Relaxed point defects in AuLaO2 (R-3m)

Each is one defect in a periodic cell, named by the atoms that it adds and removes. Nearby atoms may have rearranged, and its site needn't be the most stable one. Unless it was free, the lattice is the bulk crystal's, which may come from another functional.

La in place of one O atom (Au12La13O23, charge +3), loosely relaxed in r2SCAN:
48
Lattice="-7.7633 2.2411 -5.9446 -1.9408 -7.8438 -5.9446 -9.7042 1.1205 5.9446" pbc="T T T"
La -9.668 -3.091 -8.357
O -15.408 -4.562 -8.052
O -11.552 -4.505 -8.007
O -7.792 -4.476 -7.882
Au -15.555 -4.538 -6.043
Au -11.527 -4.497 -6.001
Au -7.795 -4.482 -5.86
Au -5.872 -1.206 -5.891
La -3.038 -6.858 -5.836
Au -9.778 -0.944 -5.731
O -10.97 2.318 -4.215
O -3.66 -4.614 -4.098
O -15.656 -4.513 -4.02
O -11.535 -4.481 -4.012
O -13.671 -1.117 -4.038
O -7.817 -4.472 -3.857
O -5.911 -1.141 -3.87
O -9.68 -1.106 -3.746
La -13.619 -5.6 -3.54
La -3.906 -2.274 -3.219
La -15.642 -2.244 -3.158
La -5.776 -5.637 -3.055
La -11.714 -2.267 -3.042
La -13.75 1.054 -3.02
La -9.712 -5.555 -2.831
La -7.763 -2.263 -2.797
La -9.796 0.985 -2.593
La -5.713 1.045 -2.603
O -3.775 -0.107 -2.167
O -5.702 -3.457 -2.094
O -13.705 -3.364 -2.126
O -11.829 -0.017 -2.052
O -15.535 -0.055 -1.97
O -12.068 -6.387 -1.838
O -9.842 -3.366 -1.846
O -2.106 -3.114 -1.789
O -7.739 0.03 -1.839
Au -3.763 -0.207 -0.17
Au -5.799 -3.399 -0.091
Au -13.627 -3.007 -0.135
Au -11.704 -0.117 -0.059
Au -9.951 -3.332 0.16
Au -7.822 0.053 0.168
Au -16.37 2.615 0.557
O -11.536 -0.108 1.922
O -9.928 -3.224 2.177
O -7.94 0.056 2.172
La -9.781 -0.994 3.27

La in place of one O atom (Au12La13O23, charge +4, atomic moments summing to 0.7 μB), loosely relaxed in r2SCAN:
48
Lattice="-7.7633 2.2411 -5.9446 -1.9408 -7.8438 -5.9446 -9.7042 1.1205 5.9446" pbc="T T T"
O -15.277 -4.595 -8.141
La -9.751 -3.041 -8.118
O -7.901 -4.563 -7.985
O -11.669 -4.436 -7.89
Au -15.347 -4.502 -6.122
Au -11.696 -4.467 -5.888
Au -7.822 -4.542 -5.948
Au -6.016 -1.367 -5.912
Au -9.813 -0.871 -5.658
La -2.585 -6.772 -5.553
O -10.265 2.435 -4.369
O -3.596 -4.597 -4.055
O -15.602 -4.517 -4.111
O -13.721 -1.118 -4.05
O -11.627 -4.495 -3.901
O -7.831 -4.443 -3.946
O -5.982 -1.216 -3.909
O -9.726 -1.059 -3.674
La -13.654 -5.568 -3.236
La -5.731 -5.624 -3.228
La -15.726 -2.268 -3.233
La -3.947 -2.28 -3.168
La -11.76 -2.241 -3.018
La -9.695 -5.555 -2.909
La -13.862 0.985 -2.941
La -7.816 -2.293 -2.754
La -5.771 1.013 -2.83
La -9.841 1.019 -2.459
O -5.734 -3.539 -2.112
O -13.81 -3.283 -2.09
O -3.957 -0.095 -2.106
O -15.683 -0.151 -1.986
O -11.897 0.008 -2.015
O -7.746 0.08 -1.871
O -9.847 -3.382 -1.836
O -11.925 -6.406 -1.668
O -2.133 -3.017 -1.721
Au -3.401 -0.06 -0.204
Au -5.839 -3.479 -0.104
Au -13.679 -3.113 -0.103
Au -15.958 2.441 -0.062
Au -11.809 -0.019 -0.01
Au -7.821 0.066 0.144
Au -9.986 -3.329 0.164
O -11.64 -0.013 1.972
O -10.092 -3.299 2.182
O -7.958 0.038 2.151
La -9.859 -1.012 3.153
